Relaxed surfaces of InZr3 (Pmma)

Miller indices refer to the conventional cell with roughly a = 4.5 Å, b = 4.4 Å, c = 36.0 Å. A slab's termination, or an adsorbate's site, needn't be the most stable one. Unless it was free, the lattice is the bulk crystal's, which may come from another functional.

A (001) slab (8 In and 24 Zr atoms), relaxed in r2SCAN:
32
Lattice="4.4465 0 0 0 4.4675 0 0 0 48.7735" pbc="T T F"
Zr 2.223 1.117 7.605
In 0 3.351 7.559
Zr 0 1.117 9.754
Zr 2.223 3.351 9.758
Zr 2.223 1.117 12.045
In 0 3.351 12.009
Zr 0 1.117 14.24
Zr 2.223 3.351 14.24
Zr 2.223 1.117 16.487
In 0 3.351 16.48
Zr 0 1.117 18.717
Zr 2.223 3.351 18.715
Zr 2.223 1.117 20.932
In 0 3.351 20.973
Zr 0 1.117 23.231
Zr 2.223 3.351 23.229
Zr 2.223 1.117 25.544
Zr 0 3.351 25.543
In 0 1.117 27.8
Zr 2.223 3.351 27.841
Zr 2.223 1.117 30.059
Zr 0 3.351 30.057
In 0 1.117 32.293
Zr 2.223 3.351 32.287
Zr 2.223 1.117 34.534
Zr 0 3.351 34.533
Zr 2.223 3.351 36.729
In 0 1.117 36.765
Zr 2.223 1.117 39.016
Zr 0 3.351 39.019
In 0 1.117 41.215
Zr 2.223 3.351 41.168
